Relaxed crystal structures

Li3Ni2MoO6 (C2/m), relaxed in r2SCAN+U:
{"group": "C2/m", "cell": {"a": 5.073, "b": 9.015, "c": 5.077, "beta": 108.62}, "sites": [["Li", "2a", 0, 0, 0], ["Li", "4g", 0, 0.3158, 0], ["Ni", "4h", 0, 0.169, 0.5], ["Mo", "2d", 0, 0.5, 0.5], ["O", "4i", 0.262, 0, 0.7268], ["O", "8j", 0.2357, 0.3381, 0.7366]]}

Li2NiAlO4 (P-1), relaxed in r2SCAN+U:
{"group": "P-1", "cell": {"a": 2.852, "b": 4.856, "c": 5.073, "alpha": 79.26, "beta": 108.35, "gamma": 91.91}, "sites": [["Ni", "1a", 0, 0, 0], ["Al", "1e", 0.5, 0.5, 0], ["Li", "2i", 0.2629, 0.2385, 0.5088], ["O", "2i", 0.5878, 0.1414, 0.2264], ["O", "2i", 0.1168, 0.629, 0.2136]]}

Li2NiGaO4 (P-1), relaxed in r2SCAN+U:
{"group": "P-1", "cell": {"a": 2.918, "b": 4.955, "c": 5.109, "alpha": 79.49, "beta": 108.48, "gamma": 91.66}, "sites": [["Ni", "1a", 0, 0, 0], ["Ga", "1e", 0.5, 0.5, 0], ["Li", "2i", 0.264, 0.2359, 0.5089], ["O", "2i", 0.5822, 0.1321, 0.2276], ["O", "2i", 0.1192, 0.6385, 0.2213]]}

Li2NiAlO4 (P2/m), relaxed in r2SCAN+U:
{"group": "P2/m", "cell": {"a": 4.881, "b": 5.678, "c": 5.006, "beta": 109.16}, "sites": [["Ni", "1a", 0, 0, 0], ["Ni", "1b", 0, 0.5, 0], ["Al", "2j", 0.5, 0.2469, 0], ["Li", "2k", 0, 0.2445, 0.5], ["Li", "1g", 0.5, 0, 0.5], ["Li", "1h", 0.5, 0.5, 0.5], ["O", "2m", 0.7174, 0, 0.2292], ["O", "2n", 0.7443, 0.5, 0.2122], ["O", "4o", 0.2491, 0.268, 0.2193]]}

Li2NiAlO4 (C2/c), relaxed in r2SCAN+U:
{"group": "C2/c", "cell": {"a": 7.932, "b": 7.904, "c": 5.677, "beta": 133.03}, "sites": [["Li", "4a", 0, 0, 0], ["Li", "4c", 0.25, 0.25, 0], ["Ni", "4d", 0.25, 0.25, 0.5], ["Al", "4b", 0, 0.5, 0], ["O", "8f", 0.0141, 0.2621, 0.5058], ["O", "8f", 0.2244, 0.4906, 0.4673]]}
